Relaxed surfaces of CsTi15AlSn4Bi4 (P-6m2)

Miller indices refer to the conventional cell with roughly a = 5.8 Å, c = 18.7 Å. A slab's termination, or an adsorbate's site, needn't be the most stable one. Unless it was free, the lattice is the bulk crystal's, which may come from another functional.

A (10-11) slab (3 Al, 12 Bi, 3 Cs, 12 Sn and 45 Ti atoms, net moment 9.4 μB), relaxed in r2SCAN+rVV10 with the first 38 atoms held:
75
Lattice="5.8126 0 0 2.9063 19.6181 0 0 0 32.4465" pbc="T T F"
Bi 5.813 0.476 13.055
Ti 4.367 10.342 13.066
Ti 7.259 10.342 13.066
Al 2.906 7.872 13.283
Ti 5.813 7.874 13.275
Bi 5.813 15.286 13.515
Sn 5.813 5.134 14.292
Ti 2.906 5.185 14.314
Ti 1.435 2.62 14.482
Ti 4.377 2.62 14.482
Sn 2.906 12.516 14.516
Ti 5.813 12.475 14.526
Bi 2.906 0.027 14.672
Ti 2.906 9.693 15.511
Sn 5.813 9.748 15.517
Ti 1.46 7.225 15.719
Ti 4.353 7.225 15.719
Cs 2.906 17.035 15.715
Ti 1.46 4.542 16.735
Ti 4.352 4.542 16.735
Bi 5.813 14.406 16.754
Sn 5.813 1.936 16.915
Ti 2.906 1.966 16.944
Ti 4.377 11.837 16.929
Ti 7.248 11.837 16.929
Ti 1.46 9.051 17.932
Ti 4.352 9.051 17.932
Bi 5.813 18.802 17.921
Ti 2.906 6.582 18.14
Al 5.813 6.58 18.148
Bi 2.906 13.994 18.38
Sn 2.906 3.842 19.157
Ti 5.813 3.893 19.179
Ti 1.471 1.328 19.347
Ti 4.342 1.328 19.347
Ti 2.906 11.183 19.391
Sn 5.813 11.224 19.381
Bi 2.906 18.353 19.538
Bi 2.907 1.941 8.23
Sn 2.907 6.516 9.303
Bi 5.813 1.456 9.581
Ti 5.813 6.53 9.624
Ti 1.51 4.013 9.663
Ti 4.305 4.013 9.663
Sn 2.907 11.07 10.515
Ti 5.813 10.912 10.756
Cs 5.813 18.381 10.835
Ti 1.494 8.52 10.906
Ti 4.32 8.52 10.906
Ti 1.476 5.832 11.894
Ti 4.337 5.832 11.894
Bi 2.906 15.571 11.934
Sn 2.906 3.222 12.059
Ti 5.813 3.273 12.066
Ti 4.313 13.071 12.088
Ti 7.312 13.071 12.088
Sn 2.906 8.445 20.389
Ti 5.813 8.423 20.392
Ti 1.423 5.958 20.537
Ti 4.391 5.958 20.537
Cs 5.813 15.819 20.724
Ti 1.477 3.187 21.605
Ti 4.334 3.187 21.605
Ti 5.812 0.739 21.662
Bi 2.907 13.085 21.682
Ti 4.362 10.519 21.794
Ti 7.264 10.52 21.793
Sn 2.906 0.646 21.869
Ti 1.413 7.679 22.793
Ti 4.396 7.678 22.794
Ti 5.812 5.059 22.856
Al 2.906 5.241 22.9
Bi 5.813 12.622 23.317
Ti 5.813 9.881 24.129
Sn 2.906 9.713 24.279

A (10-10) slab (3 Al, 12 Bi, 3 Cs, 12 Sn and 45 Ti atoms, net moment 13.2 μB), relaxed in r2SCAN+rVV10 with the first 25 atoms held:
75
Lattice="5.8126 0 0 0 18.9612 0 0 0 29.824" pbc="T T F"
Bi 0 2.274 13.224
Sn 0 7.093 13.224
Ti 2.906 7.148 13.232
Ti 2.906 11.813 13.232
Sn 0 11.868 13.224
Bi 0 16.687 13.224
Ti 1.435 4.713 14.053
Ti 4.377 4.713 14.053
Ti 1.46 9.481 14.067
Ti 4.353 9.481 14.067
Ti 1.435 14.248 14.053
Ti 4.377 14.248 14.053
Bi 2.906 2.255 14.902
Bi 2.906 16.706 14.902
Ti 1.46 7.148 15.737
Ti 4.352 7.148 15.737
Ti 1.46 11.813 15.737
Ti 4.352 11.813 15.737
Cs 0 0 16.58
Sn 0 4.676 16.58
Ti 2.906 4.713 16.6
Al 0 9.481 16.58
Ti 2.906 9.481 16.572
Ti 2.906 14.248 16.6
Sn 0 14.286 16.58
Sn 2.906 7.116 8.039
Sn 2.906 11.845 8.039
Bi 2.906 2.425 8.192
Bi 2.906 16.536 8.192
Ti 0 7.296 8.346
Ti 0 11.665 8.346
Ti 1.503 4.8 9.045
Ti 4.309 4.8 9.045
Ti 1.511 9.481 9.044
Ti 4.302 9.481 9.044
Ti 1.503 14.161 9.045
Ti 4.309 14.161 9.045
Bi 0 2.302 9.623
Bi 0 16.66 9.623
Ti 1.471 7.131 10.722
Ti 4.342 7.131 10.722
Ti 1.471 11.83 10.722
Ti 4.342 11.83 10.722
Cs 2.906 0 11.464
Ti 0 9.481 11.475
Al 2.906 9.481 11.534
Ti 0 4.71 11.559
Sn 2.906 4.657 11.56
Ti 0 14.251 11.559
Sn 2.906 14.304 11.56
Bi 2.906 2.252 18.294
Sn 2.906 7.083 18.279
Sn 2.906 11.879 18.279
Bi 2.906 16.709 18.294
Ti 0 7.148 18.351
Ti 0 11.813 18.351
Ti 1.453 4.705 19.066
Ti 4.359 4.705 19.066
Ti 1.47 9.481 19.052
Ti 4.342 9.481 19.052
Ti 1.453 14.256 19.066
Ti 4.359 14.256 19.066
Bi 0 2.331 20.04
Bi 0 16.63 20.04
Ti 1.487 7.154 20.827
Ti 4.325 7.154 20.827
Ti 1.487 11.807 20.827
Ti 4.325 11.807 20.827
Ti 0 9.481 21.446
Ti 0 4.904 21.453
Al 2.906 9.481 21.544
Ti 0 14.058 21.453
Cs 2.906 0 21.561
Sn 2.906 4.751 21.667
Sn 2.906 14.21 21.667

A (10-12) slab (3 Al, 12 Bi, 3 Cs, 12 Sn and 45 Ti atoms, net moment 7.9 μB), relaxed in r2SCAN+rVV10 with the first 50 atoms held:
75
Lattice="5.8126 0 0 0 21.4683 0 0 0 33.8696" pbc="T T F"
Bi 0 20.329 12.636
Ti 1.446 4.348 12.695
Ti 4.367 4.348 12.695
Ti 0 9.643 12.671
Sn 2.906 9.695 12.689
Bi 2.906 19.526 14.109
Ti 1.435 0.626 14.512
Ti 4.377 0.626 14.512
Ti 0 6.017 14.527
Al 2.906 6.013 14.534
Ti 1.471 11.409 14.538
Ti 4.342 11.409 14.538
Cs 0 16.747 14.534
Sn 0 3.118 14.896
Ti 2.906 3.162 14.929
Ti 1.446 8.468 14.883
Ti 4.367 8.468 14.883
Bi 2.906 13.952 14.949
Bi 0 13.181 16.44
Sn 0 20.877 16.726
Ti 1.46 4.831 16.76
Ti 4.353 4.831 16.76
Ti 0 10.214 16.788
Sn 2.906 10.257 16.787
Ti 2.906 20.9 16.762
Ti 1.46 1.987 17.141
Ti 4.352 1.987 17.141
Sn 0 7.334 17.135
Ti 2.906 7.282 17.117
Bi 2.906 17.968 17.082
Bi 0 17.165 18.555
Al 0 3.652 18.98
Ti 2.906 3.656 18.973
Ti 1.435 9.048 18.984
Ti 4.377 9.048 18.984
Cs 2.906 14.386 18.98
Ti 1.471 19.734 18.958
Ti 4.342 19.734 18.958
Sn 2.906 0.757 19.342
Ti 1.46 6.108 19.329
Ti 4.352 6.108 19.329
Ti 0 0.801 19.375
Bi 0 11.591 19.395
Bi 2.906 10.821 20.886
Ti 1.446 2.47 21.206
Ti 4.366 2.47 21.206
Sn 0 7.896 21.233
Ti 2.906 7.854 21.234
Ti 0 18.539 21.208
Sn 2.906 18.516 21.172
Bi 2.906 1.725 8.098
Bi 0 0.84 9.265
Ti 1.493 3.187 10.15
Ti 4.32 3.187 10.15
Cs 2.906 19.89 10.158
Sn 2.906 5.68 10.36
Ti 0 5.739 10.659
Ti 0 1.768 12.288
Sn 2.906 1.812 12.28
Ti 1.487 7.218 12.372
Ti 4.326 7.218 12.372
Ti 0 4.919 21.584
Sn 2.906 4.952 21.584
Ti 1.462 21.006 21.57
Ti 4.35 21.006 21.57
Ti 0 1.09 23.241
Al 2.906 1.23 23.325
Ti 1.452 6.662 23.414
Ti 4.36 6.662 23.414
Ti 1.417 3.664 23.762
Ti 4.396 3.664 23.762
Bi 2.906 9.234 23.853
Bi 0 8.419 25.307
Ti 0 5.543 25.547
Sn 2.906 5.332 25.648

A (11-22) slab (4 Al, 16 Bi, 4 Cs, 16 Sn and 60 Ti atoms, net moment 16.9 μB), relaxed in r2SCAN+rVV10:
100
Lattice="10.0677 0 0 0 19.8322 0 0 0 30.3233" pbc="T T F"
Ti 2.47 4.254 8.641
Bi 1.41 1.552 8.673
Bi 8.347 1.579 8.84
Ti 0.922 6.624 9.196
Sn 5.015 3.645 9.632
Ti 9.992 3.819 9.709
Ti 2.773 8.619 9.778
Sn 8.32 6.067 10.189
Ti 3.515 6.057 10.382
Ti 0.929 10.592 10.412
Ti 7.516 3.358 10.905
Cs 0.011 18.287 10.94
Ti 2.475 3.183 11.068
Al 5.076 8.194 11.146
Ti 10.001 8.199 11.125
Ti 2.507 12.845 11.268
Bi 6.724 0.49 11.573
Sn 8.329 10.492 11.551
Bi 3.328 0.482 11.675
Ti 0.907 5.563 11.678
Ti 5.956 5.56 11.749
Ti 3.524 10.392 11.725
Ti 7.53 7.83 12.341
Ti 5.016 2.803 12.41
Sn 10.026 2.814 12.36
Ti 2.413 7.8 12.408
Ti 10.02 12.614 12.402
Sn 5.039 12.812 12.447
Bi 1.454 15.07 12.797
Bi 8.374 14.953 12.882
Ti 8.41 5.181 13.048
Sn 3.378 5.104 13.092
Ti 5.968 10.044 13.135
Ti 0.917 10.064 13.066
Ti 7.547 12.347 13.653
Ti 2.491 2.407 13.784
Ti 7.524 2.407 13.759
Ti 5.054 7.356 13.821
Al 10.067 7.38 13.763
Cs 5.022 17.193 13.809
Ti 2.493 12.387 13.898
Bi 8.356 19.484 14.331
Ti 0.834 4.737 14.433
Ti 8.416 9.602 14.411
Bi 1.74 19.443 14.438
Ti 5.866 4.688 14.517
Sn 3.383 9.633 14.488
Ti 10.057 1.952 15.102
Ti 7.553 6.942 15.113
Sn 5 1.916 15.151
Ti 2.519 6.927 15.21
Ti 5.023 11.917 15.221
Sn 10.034 11.954 15.172
Sn 8.417 4.236 15.835
Ti 0.832 9.182 15.806
Ti 3.382 4.267 15.912
Ti 5.868 9.133 15.891
Bi 6.773 14.259 15.886
Bi 3.322 14.218 15.992
Ti 7.527 1.483 16.425
Ti 0.021 6.513 16.502
Ti 7.524 11.463 16.539
Cs 10.056 16.509 16.515
Al 5.033 6.49 16.56
Ti 2.49 11.462 16.564
Ti 2.513 1.522 16.67
Ti 0.934 3.826 17.189
Sn 8.412 8.765 17.231
Ti 5.951 3.805 17.258
Ti 3.376 8.688 17.275
Bi 3.34 18.749 17.441
Bi 6.488 18.632 17.526
Sn 0.005 1.058 17.876
Ti 4.986 1.256 17.921
Ti 7.447 6.069 17.916
Ti 10.05 11.066 17.913
Ti 2.496 6.04 17.983
Sn 4.992 11.055 17.963
Ti 8.558 3.478 18.598
Ti 0.923 8.309 18.575
Ti 5.941 8.307 18.645
Bi 8.362 13.387 18.649
Sn 3.295 3.377 18.772
Bi 1.69 13.38 18.751
Ti 7.541 1.025 19.055
Al 0.043 5.675 19.177
Ti 4.967 5.67 19.198
Ti 7.509 10.686 19.255
Ti 2.482 10.512 19.418
Cs 5.045 15.414 19.384
Ti 5.963 3.277 19.911
Ti 8.548 7.813 19.941
Sn 3.286 7.802 20.134
Ti 7.807 5.25 20.545
Ti 4.958 10.051 20.614
Sn 10.049 10.225 20.691
Ti 5.956 7.246 21.127
Bi 3.314 12.291 21.484
Ti 7.504 9.616 21.682
Bi 6.444 12.317 21.65

A (20-23) slab (5 Al, 20 Bi, 5 Cs, 20 Sn and 75 Ti atoms, net moment 18.8 μB), relaxed in r2SCAN+rVV10 with the first 42 atoms held:
125
Lattice="5.8126 0 0 2.9063 40.8188 0 0 0 28.0168" pbc="T T F"
Bi 5.813 0.854 12.142
Ti 1.471 3.451 12.262
Ti 4.342 3.451 12.262
Sn 2.906 23.822 12.258
Ti 5.813 23.849 12.291
Sn 2.906 5.969 12.373
Ti 5.813 6.017 12.401
Ti 4.367 26.431 12.39
Ti 7.259 26.431 12.39
Bi 2.906 16.142 12.812
Bi 5.813 20.97 12.929
Cs 5.813 38.956 12.867
Ti 2.906 13.23 13.48
Sn 5.813 13.272 13.475
Ti 4.342 33.651 13.452
Ti 7.283 33.651 13.452
Bi 2.906 36.223 13.584
Ti 1.446 7.875 14.04
Ti 4.366 7.875 14.04
Al 2.906 28.286 14.036
Ti 5.813 28.289 14.029
Sn 2.906 10.405 14.14
Ti 5.813 10.351 14.127
Ti 4.367 30.765 14.115
Ti 7.259 30.765 14.115
Bi 2.906 20.332 14.48
Sn 2.906 2.482 14.597
Ti 5.813 2.508 14.629
Ti 4.377 22.929 14.601
Ti 7.248 22.929 14.601
Ti 1.446 5.091 14.728
Ti 4.367 5.091 14.728
Sn 5.813 25.448 14.712
Ti 2.906 25.495 14.74
Cs 5.813 17.616 15.205
Bi 5.813 35.62 15.15
Bi 2.906 40.448 15.267
Ti 1.471 12.31 15.79
Ti 4.342 12.31 15.79
Ti 5.813 32.708 15.819
Sn 2.906 32.75 15.814
Bi 2.906 14.882 15.923
Cs 0.015 0.091 8.343
Bi 2.912 23.027 8.318
Bi 5.871 37.822 8.699
Ti 4.444 35.307 8.773
Ti 7.313 35.301 8.772
Ti 5.81 15.044 8.948
Sn 2.903 15.384 8.896
Sn 5.809 12.263 9.312
Ti 2.919 30.164 9.444
Al 5.819 30.32 9.421
Ti 1.468 9.79 9.519
Ti 4.325 9.795 9.525
Ti 2.903 12.581 9.482
Ti 4.393 32.7 9.47
Ti 7.212 32.717 9.464
Bi 5.808 22.342 9.594
Sn 5.812 4.476 9.835
Sn 2.906 27.36 9.913
Ti 2.906 4.339 10.025
Ti 4.348 24.881 10.008
Ti 7.276 24.875 10.008
Ti 1.448 6.971 10.098
Ti 4.364 6.971 10.096
Ti 5.812 27.62 10.147
Bi 2.956 37.466 10.187
Cs 2.902 19.535 10.429
Bi 2.912 1.54 10.563
Ti 1.408 14.177 11.136
Ti 4.398 14.176 11.137
Ti 2.927 34.601 11.104
Bi 5.81 16.781 11.179
Sn 5.83 34.628 11.173
Ti 2.904 8.806 11.738
Al 5.811 8.802 11.704
Ti 1.473 11.256 11.74
Ti 4.346 11.257 11.747
Ti 4.339 29.268 11.69
Ti 7.303 29.267 11.693
Sn 2.907 31.791 11.803
Ti 5.814 31.726 11.857
Al 2.903 6.948 16.352
Ti 5.814 6.888 16.39
Ti 4.283 27.396 16.441
Ti 7.269 27.372 16.36
Ti 2.898 29.84 16.369
Ti 1.453 9.372 16.482
Ti 4.344 9.366 16.485
Sn 5.819 29.849 16.462
Bi 5.753 39.782 16.845
Ti 4.344 1.533 16.943
Sn 5.858 21.931 16.881
Ti 2.881 4.175 16.973
Ti 2.947 21.907 16.972
Ti 1.537 1.58 17.087
Sn 5.781 4.066 17.073
Ti 4.461 24.503 17.14
Ti 7.368 24.491 17.098
Bi 5.811 14.145 17.561
Cs 2.871 37.039 17.68
Bi 2.965 18.975 17.854
Ti 7.289 31.683 18.042
Ti 5.808 11.161 18.081
Sn 2.903 11.392 18.139
Ti 4.266 31.611 18.084
Bi 5.779 34.146 18.483
Ti 1.511 6.021 18.591
Ti 4.296 6.026 18.589
Al 5.905 26.413 18.599
Ti 7.552 28.836 18.603
Ti 2.899 8.602 18.694
Ti 3.013 26.193 18.695
Ti 4.537 28.863 18.803
Sn 5.809 8.414 18.977
Ti 3.972 3.036 19.155
Ti 4.48 21.108 19.173
Ti 7.265 21.115 19.175
Ti 2.8 0.477 19.288
Bi 5.873 18.585 19.309
Ti 5.898 23.748 19.343
Sn 5.684 0.604 19.433
Ti 1.32 3.089 19.367
Sn 2.984 23.459 19.576
Bi 2.854 33.45 19.849

A (20-21) slab (5 Al, 20 Bi, 5 Cs, 20 Sn and 75 Ti atoms, net moment 26.6 μB), relaxed in r2SCAN+rVV10 with the first 57 atoms held:
125
Lattice="5.8126 0 0 2.9063 38.2551 0 0 0 31.2828" pbc="T T F"
Bi 2.906 35.118 12.582
Sn 2.906 13.499 13.097
Ti 5.813 13.459 13.113
Ti 4.342 32.591 13.082
Ti 7.283 32.591 13.082
Bi 5.813 1.371 13.18
Cs 2.906 18.134 13.713
Sn 5.813 6.149 13.814
Ti 2.906 6.202 13.83
Ti 4.367 25.331 13.817
Ti 7.259 25.331 13.817
Bi 5.813 34.916 14.247
Ti 1.435 3.68 14.323
Ti 4.377 3.68 14.323
Sn 2.906 22.769 14.328
Ti 2.906 10.826 14.444
Sn 5.813 10.881 14.443
Ti 5.813 22.803 14.353
Ti 4.367 29.955 14.431
Ti 7.259 29.955 14.431
Bi 2.906 1.132 14.841
Ti 1.46 8.404 14.964
Ti 4.353 8.404 14.964
Al 2.906 27.532 14.96
Ti 5.813 27.533 14.952
Bi 5.813 15.659 15.077
Ti 1.435 13.132 15.577
Ti 4.377 13.132 15.577
Sn 2.906 32.295 15.592
Ti 5.813 32.256 15.608
Bi 5.813 20.167 15.675
Cs 2.906 36.93 16.208
Ti 1.46 5.872 16.312
Ti 4.352 5.872 16.312
Sn 5.813 24.945 16.309
Ti 2.906 24.998 16.325
Bi 2.906 15.457 16.743
Ti 2.906 3.344 16.848
Sn 5.813 3.31 16.823
Ti 4.377 22.476 16.818
Ti 7.248 22.476 16.818
Ti 1.46 10.497 16.926
Ti 4.352 10.497 16.926
Ti 2.906 29.622 16.939
Sn 5.813 29.678 16.938
Bi 2.906 19.928 17.336
Ti 2.906 8.074 17.447
Al 5.813 8.073 17.455
Ti 4.353 27.2 17.459
Ti 7.273 27.2 17.459
Bi 5.813 34.455 17.572
Ti 2.906 12.797 18.103
Sn 5.813 12.837 18.087
Ti 4.377 31.929 18.072
Ti 7.248 31.929 18.072
Bi 2.906 0.709 18.17
Cs 5.813 17.472 18.703
Bi 2.952 2.209 8.202
Sn 2.943 6.861 8.673
Ti 5.848 7.004 8.995
Sn 2.935 11.541 9.294
Ti 1.555 4.434 9.365
Ti 4.364 4.445 9.379
Bi 5.85 1.892 9.607
Ti 5.842 11.317 9.564
Ti 1.575 9.063 9.993
Ti 4.368 9.069 9.976
Bi 2.932 16.171 10.099
Ti 1.528 13.704 10.589
Ti 4.353 13.694 10.604
Bi 2.906 21.015 10.741
Sn 2.906 25.697 11.173
Cs 5.823 37.672 11.182
Ti 1.462 6.515 11.34
Ti 4.332 6.517 11.337
Ti 5.812 25.862 11.449
Bi 5.833 16.103 11.522
Sn 2.926 3.958 11.845
Sn 2.906 30.403 11.804
Ti 5.833 4.007 11.852
Ti 4.327 23.275 11.859
Ti 7.298 23.275 11.859
Ti 1.456 11.17 11.954
Ti 4.329 11.174 11.953
Bi 5.813 20.701 12.104
Ti 5.813 30.197 12.061
Ti 5.84 8.744 12.394
Al 2.918 8.737 12.456
Ti 4.31 27.902 12.494
Ti 7.315 27.902 12.494
Sn 2.897 5.474 18.822
Ti 4.378 24.718 18.818
Ti 7.246 24.717 18.818
Ti 5.802 5.531 18.901
Ti 2.906 22.167 19.149
Ti 1.45 3.014 19.294
Ti 4.358 3.019 19.291
Bi 2.906 34.192 19.321
Sn 5.812 22.217 19.41
Ti 5.801 10.149 19.521
Sn 2.896 10.223 19.458
Ti 4.391 29.355 19.462
Ti 7.234 29.355 19.462
Bi 5.81 0.532 19.929
Ti 1.464 7.741 19.907
Ti 4.339 7.742 19.906
Al 5.812 26.935 19.894
Ti 2.906 27.115 19.851
Bi 2.898 15.02 20.168
Ti 1.444 12.483 20.548
Ti 4.357 12.483 20.543
Ti 2.906 31.533 20.459
Sn 5.812 31.626 20.673
Cs 5.812 36.288 21.127
Ti 1.471 5.196 21.356
Ti 4.31 5.196 21.354
Ti 5.807 2.871 21.686
Bi 5.807 14.711 21.843
Sn 2.901 2.699 21.876
Ti 1.467 9.783 21.976
Ti 4.314 9.784 21.972
Ti 5.8 7.398 22.29
Al 2.896 7.397 22.379
Ti 5.806 11.943 22.87
Sn 2.898 12.052 23.073

A (11-20) slab (4 Al, 16 Bi, 4 Cs, 16 Sn and 60 Ti atoms, net moment 18.7 μB), relaxed in r2SCAN+rVV10:
100
Lattice="10.0677 0 0 0 18.9612 0 0 0 28.0406" pbc="T T F"
Ti 2.874 9.481 8.254
Ti 2.538 4.904 8.474
Ti 2.538 14.058 8.474
Ti 1.059 7.401 8.562
Ti 1.059 11.561 8.562
Bi 1.418 2.386 9.401
Bi 1.418 16.575 9.401
Bi 8.337 2.504 9.532
Sn 8.342 7.163 9.502
Sn 8.342 11.798 9.502
Bi 8.337 16.457 9.532
Ti 3.57 7.191 9.642
Ti 3.57 11.77 9.642
Cs 4.905 0 9.722
Sn 5.046 4.66 9.686
Ti 10.026 4.869 9.705
Ti 10.026 14.092 9.705
Sn 5.046 14.301 9.686
Al 5.114 9.481 9.754
Ti 10.006 9.481 9.76
Ti 7.552 4.809 11.009
Ti 2.428 9.481 10.95
Ti 7.552 14.152 11.009
Ti 2.448 4.704 11.134
Ti 5.956 7.128 11.111
Ti 7.559 9.481 11.078
Ti 5.956 11.833 11.111
Ti 2.448 14.257 11.134
Ti 0.786 7.15 11.203
Ti 0.786 11.811 11.203
Cs 0.022 0 12.462
Bi 6.75 2.3 12.536
Sn 3.349 7.133 12.519
Sn 3.349 11.828 12.519
Bi 6.75 16.661 12.536
Bi 3.308 2.328 12.623
Sn 10.02 4.692 12.571
Ti 5.008 4.75 12.594
Ti 8.359 7.182 12.58
Ti 5.092 9.481 12.563
Al 10.052 9.481 12.575
Ti 8.359 11.779 12.58
Ti 5.008 14.211 12.594
Sn 10.02 14.269 12.571
Bi 3.308 16.633 12.623
Ti 2.487 4.775 14.007
Ti 7.52 4.775 14.033
Ti 0.787 7.157 14.005
Ti 5.821 7.157 14.035
Ti 2.499 9.481 13.986
Ti 0.787 11.804 14.005
Ti 5.821 11.804 14.035
Ti 2.487 14.187 14.007
Ti 7.52 14.187 14.033
Ti 7.533 9.481 14.054
Bi 8.342 2.328 15.418
Ti 10.042 4.75 15.447
Ti 10.042 14.211 15.447
Bi 8.342 16.633 15.418
Bi 1.716 2.3 15.504
Sn 4.986 4.692 15.469
Sn 8.383 7.133 15.521
Ti 3.325 7.182 15.46
Ti 0.058 9.481 15.477
Al 5.018 9.481 15.465
Ti 3.325 11.779 15.46
Sn 8.383 11.828 15.521
Sn 4.986 14.269 15.469
Bi 1.716 16.661 15.504
Cs 5.056 0 15.579
Ti 5.82 7.15 16.838
Ti 5.82 11.811 16.838
Ti 7.482 4.704 16.906
Ti 0.923 7.128 16.93
Ti 0.923 11.833 16.93
Ti 7.482 14.257 16.906
Ti 2.518 4.809 17.032
Ti 2.525 9.481 16.962
Ti 2.518 14.152 17.032
Ti 7.462 9.481 17.09
Cs 9.939 0 18.318
Ti 4.992 4.869 18.336
Al 0.08 9.481 18.287
Ti 4.972 9.481 18.281
Ti 4.992 14.092 18.336
Sn 0.013 4.66 18.354
Ti 8.604 7.191 18.399
Ti 8.604 11.77 18.399
Sn 0.013 14.301 18.354
Bi 3.303 2.504 18.509
Sn 3.308 7.163 18.538
Sn 3.308 11.798 18.538
Bi 3.303 16.457 18.509
Bi 6.452 2.386 18.639
Bi 6.452 16.575 18.639
Ti 6.093 7.401 19.479
Ti 6.093 11.561 19.479
Ti 7.571 4.904 19.566
Ti 7.571 14.058 19.566
Ti 7.908 9.481 19.787

A (11-21) slab (4 Al, 16 Bi, 4 Cs, 16 Sn and 60 Ti atoms, net moment 15.9 μB), relaxed in r2SCAN+rVV10 with the first 39 atoms held:
100
Lattice="10.0677 0 0 5.0339 19.1827 0 0 0 29.3507" pbc="T T F"
Sn 10.068 3.741 12.511
Ti 5.013 3.778 12.517
Ti 7.561 13.426 12.507
Ti 12.595 13.421 12.542
Sn 3.356 6.131 12.877
Ti 8.381 6.185 12.886
Ti 5.042 8.491 13.239
Al 10.068 8.491 13.239
Ti 8.381 10.796 13.592
Sn 3.356 10.85 13.601
Ti 2.527 3.56 13.936
Ti 7.561 3.555 13.97
Ti 5.013 13.203 13.961
Sn 10.068 13.24 13.967
Ti 5.877 5.966 14.315
Ti 10.911 5.964 14.329
Bi 6.712 15.633 14.334
Bi 13.424 15.614 14.331
Ti 2.513 8.269 14.682
Ti 7.547 8.271 14.669
Cs 10.068 17.862 14.675
Bi 1.678 0.908 15.017
Bi 8.39 0.927 15.02
Ti 5.877 10.577 15.022
Ti 10.911 10.575 15.036
Sn 5.034 3.301 15.384
Ti 10.047 3.337 15.389
Ti 7.561 12.98 15.415
Ti 12.595 12.986 15.38
Ti 3.348 5.745 15.758
Sn 8.39 5.691 15.75
Al 5.034 8.05 16.112
Ti 10.076 8.05 16.112
Ti 3.348 10.356 16.465
Sn 8.39 10.41 16.473
Ti 2.527 3.115 16.843
Ti 7.561 3.12 16.808
Sn 5.034 12.8 16.84
Ti 10.047 12.763 16.834
Ti 2.48 4.66 8.581
Ti 11.008 7.071 8.874
Bi 1.398 1.994 8.969
Cs 9.906 19.094 9.04
Ti 2.768 9.154 9.099
Bi 8.333 2.034 9.197
Ti 11.009 11.208 9.525
Sn 5.026 4.193 9.642
Ti 9.999 4.356 9.73
Sn 8.327 6.658 9.9
Ti 12.6 13.568 9.903
Ti 3.524 6.69 10.065
Al 5.085 8.924 10.485
Ti 9.976 8.928 10.502
Sn 8.321 11.282 10.622
Ti 3.546 11.185 10.753
Ti 7.542 4.082 11.004
Ti 2.477 3.942 11.139
Ti 10.018 13.499 11.125
Sn 5.078 13.693 11.09
Bi 11.538 15.975 11.125
Bi 8.373 15.867 11.279
Ti 5.942 6.391 11.454
Ti 10.944 6.389 11.453
Cs 5.016 18.201 11.67
Ti 2.4 8.712 11.798
Ti 7.525 8.728 11.791
Bi 6.779 1.367 12.132
Bi 3.297 1.372 12.199
Ti 10.937 11.027 12.182
Ti 5.948 11.05 12.184
Ti 5.895 5.512 17.157
Ti 10.983 5.489 17.166
Bi 8.355 15.179 17.23
Bi 11.794 15.187 17.272
Ti 2.498 7.804 17.567
Ti 7.44 7.822 17.559
Cs 5.024 17.571 17.733
Ti 5.896 10.148 17.885
Ti 10.976 10.132 17.891
Bi 3.371 0.649 18.011
Bi 6.504 0.545 18.163
Ti 4.988 3.032 18.218
Ti 7.514 12.574 18.209
Sn 10.12 2.832 18.255
Ti 12.563 12.444 18.346
Ti 8.575 5.341 18.6
Sn 3.291 5.254 18.732
Ti 4.959 7.607 18.85
Al 10.119 7.608 18.868
Ti 8.549 9.843 19.292
Ti 7.573 2.928 19.441
Sn 3.292 9.87 19.454
Ti 4.966 12.171 19.615
Sn 10.062 12.342 19.697
Ti 5.987 5.313 19.822
Bi 13.398 14.54 20.103
Ti 7.811 7.373 20.263
Bi 6.467 14.586 20.256
Ti 5.987 9.465 20.477
Ti 7.512 11.9 20.775
